Relaxed structures from a DFT study of N2 on Te's site in free-standing monolayer 2H-MoTe2

They can include metastable forms and reference structures, such as a clean host or a free molecule. Learned potentials proposed many of the starting structures, and made any amorphous part.

A slab (Mo36N2Te71, charge -2, net moment 2 μB), relaxed in HSE06:
109
Lattice="21.0747 0 0 -10.5374 18.2512 0 0 0 20" pbc="T T F"
Te 0.054 1.994 8.003
Te 3.57 2.01 8.231
Te -3.511 8.209 8.25
Te -8.736 17.197 8.233
Te 7.041 2.017 8.306
Te 10.521 2.019 8.342
Te 13.967 1.979 8.25
Te 1.736 5.051 8.282
Te 5.265 5.07 8.313
Te 8.777 5.07 8.335
Te 12.297 5.057 8.348
Te -0.016 8.111 8.334
Te 7.018 8.115 8.348
Te 14.063 8.115 8.347
Te -5.269 11.172 8.342
Te -1.742 11.168 8.349
Te 1.762 11.15 8.348
Te 8.774 11.158 8.347
Te 12.291 11.157 8.335
Te -7.007 14.187 8.304
Te -3.493 14.191 8.32
Te 0.009 14.191 8.337
Te 3.519 14.192 8.347
Te 10.535 14.199 8.313
Te -5.228 17.214 8.279
Te -1.743 17.223 8.32
Te 1.751 17.218 8.349
Te 5.262 17.253 8.335
Te 8.785 17.262 8.279
Te 17.596 2.095 8.433
Te -1.797 5.009 8.432
Te 15.842 5.049 8.404
Te 3.495 8.096 8.355
Te 10.541 8.11 8.356
Te 5.27 11.153 8.357
Te 7.03 14.218 8.356
Mo 0.083 0.093 9.952
Mo 1.717 2.915 9.953
Mo -6.995 18.237 10.028
Mo 14.026 0.015 10.126
Mo -1.398 2.837 10.137
Mo 15.594 2.924 10.119
Mo 5.272 3.027 10.072
Mo 8.76 3.039 10.115
Mo 12.287 3.009 10.125
Mo 3.494 6.026 10.1
Mo 0.021 6.086 10.111
Mo 7.015 6.076 10.118
Mo 10.53 6.067 10.128
Mo 14.028 6.097 10.127
Mo -3.517 6.327 10.118
Mo -5.244 9.148 10.125
Mo -1.781 9.139 10.125
Mo 1.735 9.125 10.129
Mo 5.26 9.116 10.135
Mo 8.777 9.129 10.133
Mo 12.305 9.14 10.128
Mo -7.032 12.188 10.115
Mo -3.508 12.188 10.122
Mo 0.014 12.179 10.132
Mo 3.516 12.166 10.138
Mo 7.03 12.179 10.135
Mo 10.538 12.18 10.118
Mo -8.764 15.212 10.071
Mo -5.255 15.21 10.092
Mo -1.753 15.208 10.118
Mo 1.754 15.191 10.132
Mo 5.258 15.228 10.129
Mo 8.822 15.255 10.1
Mo -3.506 18.239 10.093
Mo -0.016 18.237 10.122
Mo 7.037 18.232 10.11
N 0.205 1.905 11.022
Te 3.455 2.005 11.812
Te 17.593 2.081 11.796
Te 1.703 4.907 11.836
Te -1.788 5.019 11.795
Te 15.851 5.044 11.843
Te -8.79 17.298 11.809
Te 8.894 17.364 11.839
Te 6.995 2.014 11.884
Te 10.509 2.02 11.902
Te 5.246 5.033 11.885
Te 8.766 5.061 11.908
Te 12.298 5.054 11.908
Te -0.018 8.085 11.909
Te 3.483 8.055 11.893
Te 7.017 8.099 11.914
Te 10.544 8.108 11.906
Te 14.066 8.116 11.908
Te 1.758 11.144 11.92
Te -5.276 11.182 11.901
Te -1.751 11.168 11.906
Te 5.273 11.151 11.919
Te 8.788 11.167 11.914
Te 12.294 11.172 11.908
Te -7.027 14.228 11.885
Te -3.517 14.21 11.903
Te -0.004 14.198 11.919
Te 3.522 14.199 11.92
Te 7.059 14.249 11.893
Te 10.558 14.234 11.884
Te -5.285 17.246 11.862
Te -1.772 17.234 11.903
Te 1.747 17.225 11.906
Te 5.284 17.267 11.908
Te 13.975 1.983 11.997
N -0.494 2.316 11.981
Te -3.511 8.199 11.996

A slab (Mo36N2Te71, charge -2), relaxed in HSE06:
109
Lattice="21.0747 0 0 -10.5374 18.2512 0 0 0 20" pbc="T T F"
Te 0.066 1.99 8.01
Te 3.579 2.007 8.238
Te -8.727 17.192 8.237
Te 7.046 2.014 8.314
Te 10.523 2.017 8.341
Te 13.989 2.001 8.284
Te 1.734 5.047 8.293
Te 5.261 5.068 8.319
Te 8.771 5.07 8.345
Te -0.015 8.094 8.339
Te -3.518 8.178 8.287
Te -5.266 11.171 8.341
Te 12.289 11.162 8.344
Te -7.001 14.184 8.312
Te -3.486 14.185 8.33
Te 0.015 14.186 8.345
Te 10.537 14.203 8.316
Te -5.22 17.21 8.284
Te -1.734 17.22 8.33
Te 5.276 17.26 8.336
Te 8.788 17.268 8.285
Te 17.603 2.114 8.447
Te -1.807 4.993 8.449
Te 12.281 5.06 8.36
Te 15.789 5.08 8.36
Te 3.493 8.092 8.368
Te 7.013 8.116 8.358
Te 10.532 8.115 8.357
Te 14.053 8.128 8.361
Te -1.742 11.149 8.367
Te 1.762 11.144 8.36
Te 5.268 11.153 8.363
Te 8.772 11.161 8.356
Te 3.523 14.194 8.358
Te 7.032 14.221 8.365
Te 1.766 17.228 8.364
Mo 0.093 0.088 9.957
Mo 1.727 2.911 9.96
Mo -6.988 18.232 10.034
Mo 14.058 0.021 10.134
Mo 5.278 3.025 10.08
Mo 8.767 3.033 10.123
Mo 12.272 3.005 10.133
Mo 15.623 3.015 10.126
Mo 3.493 6.02 10.111
Mo 0.017 6.078 10.124
Mo 7.007 6.074 10.127
Mo 10.518 6.08 10.135
Mo 14.024 6.098 10.134
Mo -3.581 6.255 10.128
Mo -1.769 9.108 10.137
Mo 1.728 9.115 10.141
Mo 5.258 9.119 10.145
Mo 8.775 9.13 10.14
Mo 12.287 9.144 10.135
Mo -5.247 9.163 10.134
Mo -7.023 12.184 10.122
Mo -3.513 12.179 10.131
Mo 0.016 12.174 10.143
Mo 3.518 12.165 10.148
Mo 7.026 12.181 10.143
Mo 10.537 12.189 10.124
Mo -8.761 15.21 10.077
Mo -5.249 15.208 10.099
Mo -1.743 15.202 10.127
Mo 1.759 15.193 10.141
Mo 5.263 15.239 10.137
Mo 8.826 15.26 10.106
Mo -3.501 18.234 10.1
Mo -0.011 18.245 10.13
Mo 7.041 18.24 10.118
Mo -1.377 2.824 10.154
N 0.223 1.894 11.029
Te 3.464 2 11.82
Te 17.597 2.099 11.801
Te 1.701 4.898 11.847
Te -1.802 5.004 11.803
Te -8.783 17.293 11.815
Te 8.9 17.37 11.845
Te 7.001 2.011 11.891
Te 10.51 2.019 11.918
Te 5.244 5.029 11.897
Te 8.761 5.06 11.913
Te 12.282 5.057 11.909
Te 15.796 5.075 11.9
Te -0.016 8.068 11.929
Te 3.483 8.052 11.902
Te 7.014 8.1 11.921
Te 10.535 8.113 11.919
Te 14.054 8.128 11.91
Te -1.752 11.15 11.909
Te 1.758 11.139 11.929
Te -5.275 11.182 11.919
Te 5.273 11.152 11.93
Te 8.787 11.171 11.919
Te 12.292 11.177 11.912
Te -7.023 14.226 11.89
Te -3.511 14.205 11.909
Te 0.002 14.195 11.929
Te 3.527 14.203 11.927
Te 10.56 14.239 11.893
Te 7.062 14.253 11.898
Te -5.278 17.243 11.87
Te -1.763 17.231 11.909
Te 1.763 17.236 11.907
Te 5.3 17.273 11.923
Te 13.997 2.005 11.979
N -0.478 2.305 11.99
Te -3.52 8.168 11.98

A slab (Mo36N2Te71, charge +2), relaxed in HSE06:
109
Lattice="21.0747 0 0 -10.5374 18.2512 0 0 0 20" pbc="T T F"
Te -0.003 2.057 8.117
Te 10.534 14.174 8.241
Te -8.751 17.214 8.215
Te 8.744 17.213 8.215
Te 3.471 2.045 8.308
Te 7.006 2.039 8.304
Te 10.534 2.036 8.3
Te 14.063 2.039 8.304
Te 17.598 2.045 8.308
Te -1.765 5.064 8.288
Te 1.758 5.064 8.288
Te 5.268 5.063 8.279
Te 8.778 5.065 8.292
Te 12.291 5.065 8.292
Te 15.8 5.063 8.279
Te -3.517 8.111 8.277
Te -0.003 8.125 8.259
Te 3.511 8.11 8.277
Te 7.023 8.099 8.281
Te 10.534 8.097 8.275
Te 14.046 8.099 8.281
Te -5.269 11.147 8.268
Te 5.263 11.146 8.269
Te 8.776 11.135 8.264
Te 12.293 11.135 8.263
Te -1.76 11.158 8.28
Te 1.753 11.158 8.281
Te -7.016 14.18 8.263
Te -3.513 14.2 8.282
Te -0.003 14.207 8.284
Te 3.506 14.2 8.282
Te 7.01 14.18 8.263
Te -5.26 17.241 8.274
Te 5.254 17.241 8.275
Te -1.761 17.251 8.298
Te 1.754 17.251 8.298
Mo 3.486 -0.002 10.049
Mo 17.583 -0.002 10.05
Mo 10.535 12.162 10.045
Mo 8.788 15.207 10.032
Mo 12.28 15.207 10.032
Mo 10.534 18.233 9.991
Mo 7.002 0.007 10.084
Mo 10.534 0.012 10.088
Mo 14.066 0.007 10.084
Mo -1.632 3.041 10.085
Mo 1.626 3.041 10.085
Mo 8.77 3.047 10.089
Mo 12.298 3.047 10.089
Mo 5.226 3.054 10.09
Mo 15.843 3.055 10.09
Mo -0.003 6.096 10.053
Mo 3.522 6.079 10.072
Mo 7.014 6.074 10.078
Mo 10.534 6.083 10.079
Mo 14.055 6.074 10.078
Mo 17.546 6.079 10.072
Mo -1.754 9.118 10.064
Mo 1.747 9.117 10.064
Mo 5.267 9.124 10.065
Mo 8.782 9.116 10.064
Mo 12.287 9.117 10.064
Mo 15.802 9.124 10.065
Mo -3.525 12.167 10.066
Mo -0.003 12.174 10.069
Mo 3.518 12.167 10.066
Mo 7.025 12.158 10.054
Mo 14.043 12.158 10.054
Mo -5.283 15.217 10.063
Mo -1.762 15.215 10.077
Mo 1.756 15.216 10.077
Mo 5.277 15.217 10.063
N -0.004 1.59 11.012
N -0.003 2.65 11.555
Te -1.76 5.097 11.846
Te 1.753 5.097 11.846
Te 8.783 11.15 11.845
Te 12.285 11.15 11.845
Te -7.042 14.189 11.837
Te 7.036 14.189 11.837
Te 10.534 14.185 11.831
Te -8.8 17.224 11.819
Te 8.794 17.224 11.819
Te 3.432 2.034 11.853
Te 7 2.036 11.873
Te 10.534 2.036 11.879
Te 14.069 2.036 11.873
Te 17.636 2.035 11.853
Te 5.262 5.078 11.883
Te 8.777 5.075 11.874
Te 12.292 5.075 11.874
Te 15.806 5.078 11.883
Te -3.517 8.12 11.856
Te -0.003 8.114 11.861
Te 3.511 8.119 11.856
Te 7.023 8.113 11.857
Te 10.534 8.113 11.864
Te 14.045 8.113 11.857
Te -5.279 11.153 11.854
Te -1.762 11.154 11.852
Te 1.756 11.154 11.852
Te 5.273 11.152 11.854
Te -3.526 14.197 11.856
Te -0.003 14.198 11.865
Te 3.52 14.197 11.856
Te -5.295 17.239 11.861
Te -1.767 17.242 11.87
Te 1.761 17.242 11.87
Te 5.289 17.24 11.86

A slab (Mo36N2Te71, charge +1, net moment 1 μB), relaxed in HSE06:
109
Lattice="21.0747 0 0 -10.5374 18.2512 0 0 0 20" pbc="T T F"
Te 0.001 2.027 8.021
Te 3.518 2.035 8.215
Te 1.76 5.062 8.237
Te -8.785 17.228 8.215
Te -5.257 17.23 8.239
Te 8.79 17.238 8.237
Te 7.031 2.03 8.265
Te 10.543 2.029 8.278
Te 14.055 2.025 8.282
Te 17.59 2.036 8.298
Te -1.75 5.041 8.298
Te 5.277 5.073 8.257
Te 8.787 5.071 8.282
Te 12.3 5.07 8.288
Te 15.81 5.067 8.266
Te -3.507 8.108 8.283
Te 0.009 8.117 8.259
Te 3.519 8.101 8.285
Te 7.032 8.11 8.286
Te 10.541 8.109 8.284
Te 14.052 8.106 8.288
Te -5.267 11.148 8.278
Te -1.75 11.148 8.284
Te 1.767 11.149 8.284
Te 5.279 11.147 8.286
Te 8.785 11.148 8.285
Te 12.295 11.147 8.282
Te -7.024 14.188 8.265
Te -3.506 14.189 8.274
Te 0.009 14.19 8.277
Te 3.522 14.188 8.284
Te 7.037 14.194 8.285
Te 10.539 14.186 8.257
Te -1.747 17.235 8.273
Te 1.764 17.234 8.284
Te 5.268 17.227 8.259
Mo 3.499 0.008 9.999
Mo 7.014 -0.001 10.047
Mo 0.019 0.116 9.952
Mo 1.665 2.967 9.952
Mo 5.25 3.046 10.035
Mo 0.017 6.077 10.041
Mo -5.274 15.219 10.047
Mo 12.281 15.223 10.036
Mo 7.038 18.239 10.041
Mo 10.541 0.004 10.066
Mo -1.593 2.947 10.053
Mo 8.781 3.04 10.064
Mo 12.3 3.039 10.071
Mo 15.818 3.053 10.066
Mo 3.508 6.043 10.05
Mo 7.02 6.076 10.066
Mo 10.541 6.085 10.074
Mo 14.069 6.073 10.074
Mo 17.559 6.067 10.066
Mo -5.263 9.121 10.071
Mo -1.741 9.107 10.066
Mo 1.754 9.11 10.065
Mo 5.274 9.117 10.073
Mo 8.789 9.121 10.076
Mo 12.294 9.121 10.074
Mo -7.024 12.168 10.064
Mo -3.514 12.162 10.066
Mo 0.009 12.165 10.069
Mo 3.526 12.16 10.073
Mo 7.035 12.167 10.073
Mo 10.542 12.175 10.066
Mo -1.751 15.206 10.062
Mo 1.763 15.203 10.069
Mo 5.28 15.218 10.065
Mo 8.815 15.233 10.05
Mo 3.536 18.246 10.066
N 0.107 1.966 11.01
Te 3.438 2.027 11.782
Te 7 2.026 11.834
Te 17.597 2.011 11.803
Te -1.724 5.048 11.803
Te 1.729 4.973 11.805
Te 5.26 5.049 11.848
Te 3.509 8.076 11.844
Te -7.036 14.217 11.834
Te -3.52 14.202 11.843
Te 7.054 14.216 11.844
Te 10.55 14.213 11.848
Te -1.766 17.24 11.843
Te 1.765 17.236 11.85
Te -8.818 17.302 11.782
Te -5.299 17.255 11.822
Te 8.851 17.309 11.805
Te 10.535 2.027 11.857
Te 14.06 2.022 11.854
Te 8.778 5.064 11.856
Te 12.299 5.066 11.859
Te 15.819 5.062 11.876
Te -3.502 8.106 11.854
Te 0.013 8.09 11.857
Te 7.027 8.101 11.861
Te 10.542 8.109 11.868
Te 14.055 8.108 11.86
Te -1.751 11.146 11.85
Te 1.764 11.143 11.855
Te 5.279 11.147 11.864
Te -5.269 11.156 11.857
Te 8.791 11.156 11.861
Te 12.297 11.159 11.856
Te 0.002 14.194 11.856
Te 3.525 14.194 11.855
Te 5.293 17.237 11.857
N -0.54 2.339 11.979

A slab (Mo36N2Te71, charge +1, net moment 1 μB), relaxed in HSE06:
109
Lattice="21.0747 0 0 -10.5374 18.2512 0 0 0 20" pbc="T T F"
Te 0.031 2.052 8.099
Te 1.752 5.135 8.234
Te 10.531 14.16 8.233
Te -8.738 17.18 8.194
Te -5.246 17.221 8.249
Te 8.745 17.203 8.183
Te 6.989 2.032 8.293
Te 10.533 2.033 8.293
Te 14.072 2.039 8.299
Te 17.622 2.044 8.292
Te -1.745 5.073 8.295
Te 5.25 5.06 8.274
Te 8.766 5.058 8.296
Te 12.291 5.06 8.284
Te 15.812 5.06 8.275
Te -3.512 8.111 8.27
Te 3.512 8.124 8.289
Te 7.017 8.098 8.271
Te 10.532 8.09 8.27
Te 14.049 8.093 8.28
Te -0.006 8.154 8.254
Te -5.263 11.14 8.265
Te 8.772 11.127 8.262
Te 12.294 11.126 8.258
Te -1.755 11.169 8.278
Te 1.757 11.173 8.272
Te 5.263 11.154 8.263
Te -7.005 14.167 8.266
Te -3.502 14.194 8.272
Te 0.003 14.213 8.279
Te 3.51 14.206 8.278
Te 7.012 14.179 8.254
Te 5.265 17.245 8.272
Te -1.762 17.252 8.303
Te 1.759 17.254 8.288
Te 3.417 2.021 8.36
Mo 17.603 0 10.038
Mo 14.048 12.141 10.049
Mo 7.022 12.161 10.049
Mo 10.533 12.15 10.038
Mo 8.786 15.208 10.02
Mo 12.275 15.183 10.023
Mo -7.034 18.146 10.044
Mo 10.538 18.155 9.954
Mo 6.986 0.004 10.078
Mo 10.544 0.014 10.081
Mo 14.067 0.006 10.075
Mo -1.621 3.031 10.065
Mo 8.763 3.028 10.081
Mo 12.299 3.046 10.08
Mo 15.86 3.047 10.079
Mo 5.24 3.063 10.081
Mo 1.585 3.216 10.082
Mo 0.017 6.138 10.051
Mo 3.499 6.078 10.068
Mo 6.995 6.081 10.071
Mo 10.537 6.077 10.072
Mo 14.057 6.064 10.071
Mo 17.553 6.085 10.066
Mo -5.265 9.118 10.06
Mo -1.758 9.132 10.059
Mo 1.74 9.147 10.061
Mo 5.28 9.138 10.061
Mo 8.777 9.105 10.058
Mo 12.284 9.11 10.058
Mo -3.521 12.17 10.061
Mo 0.006 12.185 10.065
Mo 3.519 12.173 10.061
Mo -5.256 15.211 10.058
Mo -1.758 15.207 10.072
Mo 1.759 15.223 10.071
Mo 5.283 15.217 10.055
N 0.118 1.596 10.905
N 0.031 2.639 11.489
Te 3.389 2.029 11.787
Te 17.663 2.033 11.842
Te -1.741 5.089 11.826
Te 3.513 8.131 11.838
Te 14.048 8.105 11.846
Te -5.274 11.146 11.848
Te 8.78 11.143 11.834
Te 12.285 11.142 11.838
Te -1.758 11.165 11.846
Te -7.034 14.179 11.821
Te 3.525 14.205 11.847
Te 7.043 14.194 11.829
Te 10.529 14.175 11.819
Te -8.803 17.194 11.815
Te 5.302 17.246 11.843
Te 8.808 17.231 11.816
Te 6.985 2.031 11.869
Te 10.534 2.034 11.871
Te 14.079 2.036 11.859
Te 5.245 5.071 11.874
Te 8.765 5.067 11.855
Te 12.293 5.069 11.867
Te 15.818 5.07 11.87
Te 1.739 5.167 11.901
Te -3.512 8.117 11.852
Te -0.009 8.146 11.86
Te 7.02 8.111 11.856
Te 10.532 8.104 11.856
Te 1.76 11.171 11.853
Te 5.275 11.162 11.851
Te -3.516 14.191 11.856
Te 0.004 14.206 11.861
Te -5.282 17.219 11.875
Te -1.768 17.245 11.853
Te 1.767 17.247 11.865

A slab (Mo36N2Te71, net moment 2 μB), relaxed in HSE06:
109
Lattice="21.0747 0 0 -10.5374 18.2512 0 0 0 20" pbc="T T F"
Te 0.049 2 8.015
Te 3.552 2.023 8.225
Te -8.756 17.206 8.225
Te 7.039 2.026 8.289
Te 10.531 2.029 8.311
Te 14.025 2.027 8.292
Te 1.743 5.057 8.263
Te 5.265 5.074 8.29
Te 8.771 5.076 8.313
Te 12.275 5.074 8.326
Te 15.774 5.088 8.299
Te -3.524 8.134 8.292
Te -0.012 8.091 8.308
Te 3.499 8.098 8.328
Te 7.014 8.118 8.321
Te 10.523 8.12 8.319
Te 14.037 8.125 8.326
Te -1.751 11.14 8.329
Te 1.76 11.145 8.323
Te -5.272 11.159 8.311
Te 5.267 11.155 8.327
Te 8.77 11.161 8.321
Te 12.283 11.16 8.314
Te -7.016 14.185 8.289
Te -3.497 14.185 8.302
Te 0.013 14.188 8.315
Te 3.522 14.197 8.323
Te 7.03 14.214 8.328
Te 10.533 14.197 8.29
Te -5.237 17.219 8.262
Te -1.739 17.229 8.302
Te 1.771 17.239 8.329
Te 5.28 17.258 8.308
Te 8.786 17.255 8.263
Te 17.604 2.097 8.401
Te -1.795 4.999 8.401
Mo 0.062 0.089 9.958
Mo 1.71 2.944 9.959
Mo -7.017 18.247 10.014
Mo 10.535 0.004 10.1
Mo 14.07 0.024 10.106
Mo 17.59 -0.002 10.089
Mo -1.438 2.858 10.133
Mo 5.263 3.036 10.059
Mo 8.771 3.042 10.094
Mo 12.281 3.034 10.105
Mo 15.709 3.086 10.105
Mo 3.492 6.031 10.082
Mo 0.015 6.061 10.089
Mo 7.007 6.08 10.097
Mo 10.518 6.092 10.106
Mo 14.035 6.092 10.107
Mo 17.476 6.146 10.105
Mo -5.268 9.141 10.105
Mo -1.767 9.096 10.106
Mo 1.735 9.111 10.106
Mo 5.259 9.12 10.111
Mo 8.771 9.132 10.11
Mo 12.277 9.138 10.106
Mo -7.029 12.177 10.094
Mo -3.517 12.168 10.1
Mo 0.008 12.164 10.108
Mo 3.515 12.166 10.113
Mo 7.025 12.179 10.111
Mo 10.532 12.185 10.097
Mo -8.779 15.218 10.059
Mo -5.264 15.211 10.073
Mo -1.749 15.205 10.095
Mo 1.763 15.204 10.108
Mo 5.271 15.236 10.106
Mo 8.817 15.254 10.082
Mo -3.512 18.246 10.073
N 0.19 1.918 10.992
Te 3.456 2.011 11.803
Te 17.587 2.079 11.808
Te 1.719 4.936 11.835
Te -1.788 5.023 11.808
Te -5.288 17.249 11.844
Te -8.794 17.295 11.803
Te 8.878 17.337 11.835
Te 7.001 2.02 11.863
Te 10.519 2.028 11.89
Te 14.024 2.029 11.92
Te 5.248 5.042 11.873
Te 8.761 5.067 11.887
Te 12.274 5.072 11.888
Te 15.777 5.087 11.917
Te -3.526 8.134 11.92
Te -0.008 8.07 11.894
Te 3.49 8.066 11.875
Te 7.012 8.105 11.893
Te 10.525 8.119 11.897
Te 14.038 8.128 11.888
Te -1.757 11.143 11.881
Te 1.756 11.14 11.895
Te -5.278 11.17 11.89
Te 5.269 11.154 11.898
Te 8.781 11.168 11.894
Te 12.286 11.173 11.887
Te -7.03 14.221 11.864
Te -3.517 14.203 11.876
Te 0.001 14.195 11.892
Te 3.524 14.203 11.895
Te 7.054 14.238 11.875
Te 10.552 14.227 11.873
Te -1.765 17.238 11.876
Te 1.765 17.244 11.881
Te 5.301 17.265 11.894
N -0.477 2.303 11.985

A slab (Mo36N2Te71, charge +2), relaxed in rev-vdW-DF2:
109
Lattice="21.2289 0 0 -10.6145 18.3848 0 0 0 20" pbc="T T F"
Te 0.001 2.064 8.098
Te 0.001 8.187 8.239
Te -5.305 11.228 8.247
Te 5.306 11.228 8.248
Te 8.844 11.216 8.242
Te 12.385 11.216 8.242
Te -7.066 14.282 8.243
Te 7.067 14.282 8.243
Te 10.615 14.276 8.223
Te -8.815 17.335 8.191
Te 8.816 17.334 8.191
Te 3.5 2.059 8.279
Te 7.06 2.055 8.275
Te 10.615 2.051 8.273
Te 14.17 2.055 8.274
Te 17.73 2.059 8.279
Te -1.774 5.111 8.255
Te 1.775 5.111 8.256
Te 5.31 5.102 8.256
Te 8.845 5.104 8.265
Te 12.384 5.104 8.265
Te 15.92 5.102 8.255
Te -3.541 8.169 8.255
Te 3.542 8.169 8.256
Te 7.078 8.16 8.255
Te 10.615 8.158 8.251
Te 14.151 8.16 8.254
Te -1.77 11.24 8.258
Te 1.771 11.24 8.258
Te -3.538 14.305 8.26
Te 0 14.311 8.262
Te 3.539 14.305 8.26
Te -5.3 17.368 8.254
Te -1.772 17.379 8.273
Te 1.773 17.379 8.273
Te 5.301 17.368 8.253
Mo 10.615 12.248 10.049
Mo 8.857 15.315 10.038
Mo 12.373 15.315 10.038
Mo 10.615 18.338 10.001
Mo -7.11 18.382 10.048
Mo 7.11 18.382 10.047
Mo 7.056 0.013 10.082
Mo 10.615 0.013 10.084
Mo 14.174 0.013 10.081
Mo -1.655 3.084 10.076
Mo 1.656 3.084 10.077
Mo 5.272 3.076 10.087
Mo 8.837 3.069 10.084
Mo 12.393 3.069 10.084
Mo 15.957 3.076 10.086
Mo 0 6.137 10.051
Mo 3.549 6.122 10.073
Mo 7.07 6.122 10.076
Mo 10.615 6.127 10.076
Mo 14.16 6.122 10.075
Mo 17.681 6.122 10.072
Mo -1.766 9.185 10.064
Mo 1.766 9.185 10.065
Mo 5.312 9.188 10.066
Mo 8.849 9.183 10.064
Mo 12.38 9.183 10.064
Mo 15.918 9.188 10.064
Mo 7.082 12.245 10.057
Mo 14.148 12.245 10.057
Mo -3.547 12.257 10.066
Mo 0 12.262 10.069
Mo 3.548 12.257 10.067
Mo -5.321 15.328 10.065
Mo -1.773 15.329 10.076
Mo 1.774 15.329 10.076
Mo 5.322 15.328 10.065
N 0 1.581 11.004
N 0 2.693 11.491
Te 3.455 2.057 11.87
Te 7.055 2.052 11.895
Te 10.615 2.052 11.896
Te 14.175 2.053 11.894
Te 17.774 2.057 11.869
Te -1.768 5.137 11.876
Te 1.768 5.137 11.876
Te 5.306 5.113 11.902
Te 8.845 5.112 11.893
Te 12.386 5.112 11.892
Te 15.923 5.113 11.901
Te -3.541 8.177 11.878
Te 0 8.173 11.881
Te 3.542 8.177 11.879
Te 7.079 8.171 11.882
Te 10.615 8.17 11.885
Te 14.151 8.171 11.881
Te -5.314 11.232 11.877
Te -1.772 11.237 11.875
Te 1.772 11.237 11.875
Te 5.314 11.233 11.878
Te 8.851 11.228 11.871
Te 12.379 11.228 11.87
Te -7.089 14.289 11.864
Te -3.549 14.303 11.879
Te 0 14.304 11.885
Te 3.549 14.303 11.879
Te 7.089 14.29 11.864
Te 10.615 14.284 11.86
Te -8.857 17.345 11.851
Te 8.858 17.346 11.851
Te -5.334 17.371 11.88
Te -1.777 17.372 11.889
Te 1.778 17.372 11.889
Te 5.334 17.372 11.879

A slab (Mo36N2Te71, charge +1, net moment 1 μB), relaxed in rev-vdW-DF2:
109
Lattice="21.2289 0 0 -10.6145 18.3848 0 0 0 20" pbc="T T F"
Te 0 2.042 8.002
Te 3.544 2.053 8.21
Te 1.771 5.104 8.23
Te -8.851 17.353 8.21
Te -5.299 17.359 8.24
Te 8.848 17.363 8.229
Te 7.08 2.048 8.265
Te 10.617 2.047 8.281
Te 14.154 2.043 8.282
Te 17.715 2.055 8.295
Te -1.768 5.08 8.295
Te 5.311 5.112 8.257
Te 8.847 5.111 8.282
Te 12.385 5.111 8.289
Te 15.92 5.108 8.266
Te -3.537 8.17 8.282
Te 0.004 8.178 8.258
Te 3.541 8.164 8.282
Te 7.079 8.172 8.285
Te 10.614 8.172 8.285
Te 14.15 8.168 8.289
Te -5.31 11.231 8.281
Te -1.767 11.231 8.285
Te 1.776 11.232 8.283
Te 5.314 11.231 8.285
Te 8.846 11.232 8.285
Te 12.381 11.232 8.283
Te -7.079 14.294 8.265
Te -3.537 14.295 8.275
Te 0.005 14.297 8.278
Te 3.544 14.294 8.283
Te 7.084 14.3 8.282
Te 10.612 14.293 8.257
Te -1.765 17.364 8.275
Te 1.773 17.364 8.285
Te 5.303 17.356 8.257
Mo 3.517 0.012 10.018
Mo 0.014 0.118 9.964
Mo 1.673 2.993 9.964
Mo 7.062 0.003 10.071
Mo 10.615 0.006 10.09
Mo 14.173 -0.001 10.088
Mo -1.604 2.968 10.066
Mo 5.285 3.069 10.058
Mo 8.84 3.066 10.088
Mo 12.388 3.066 10.095
Mo 15.929 3.079 10.088
Mo 0.016 6.121 10.059
Mo 3.528 6.092 10.071
Mo 7.068 6.123 10.089
Mo 10.614 6.131 10.098
Mo 14.166 6.121 10.098
Mo 17.681 6.114 10.088
Mo -1.758 9.175 10.088
Mo 1.765 9.179 10.086
Mo 5.308 9.185 10.095
Mo 8.848 9.191 10.099
Mo 12.38 9.191 10.098
Mo 15.922 9.188 10.095
Mo -7.081 12.261 10.089
Mo -3.543 12.253 10.09
Mo 0.005 12.254 10.092
Mo 3.547 12.252 10.095
Mo 7.083 12.259 10.095
Mo 10.614 12.266 10.089
Mo -5.318 15.332 10.071
Mo -1.769 15.32 10.086
Mo 1.773 15.317 10.091
Mo 5.317 15.331 10.086
Mo 8.872 15.348 10.071
Mo 12.368 15.337 10.058
Mo 7.091 18.375 10.058
N 0.099 1.985 11.02
Te 3.451 2.047 11.823
Te 17.729 2.029 11.843
Te 1.736 5.007 11.846
Te -1.738 5.08 11.843
Te -8.893 17.437 11.823
Te 8.915 17.442 11.846
Te 7.046 2.043 11.882
Te 10.609 2.045 11.902
Te 14.161 2.039 11.9
Te 5.292 5.089 11.892
Te 8.837 5.104 11.903
Te 12.385 5.107 11.907
Te 15.932 5.101 11.921
Te 0.009 8.146 11.898
Te 3.53 8.137 11.889
Te -3.531 8.165 11.9
Te 7.074 8.164 11.906
Te 10.614 8.171 11.914
Te 14.153 8.17 11.907
Te -5.312 11.239 11.903
Te -1.768 11.229 11.896
Te 1.773 11.225 11.9
Te 5.313 11.232 11.907
Te 8.851 11.241 11.907
Te 12.382 11.244 11.903
Te -7.092 14.325 11.882
Te -3.55 14.309 11.89
Te -0.001 14.3 11.901
Te 3.549 14.301 11.9
Te 7.102 14.323 11.889
Te 10.622 14.321 11.892
Te -5.347 17.386 11.866
Te -1.783 17.369 11.889
Te 1.775 17.366 11.896
Te 5.333 17.368 11.898
N -0.562 2.367 11.998
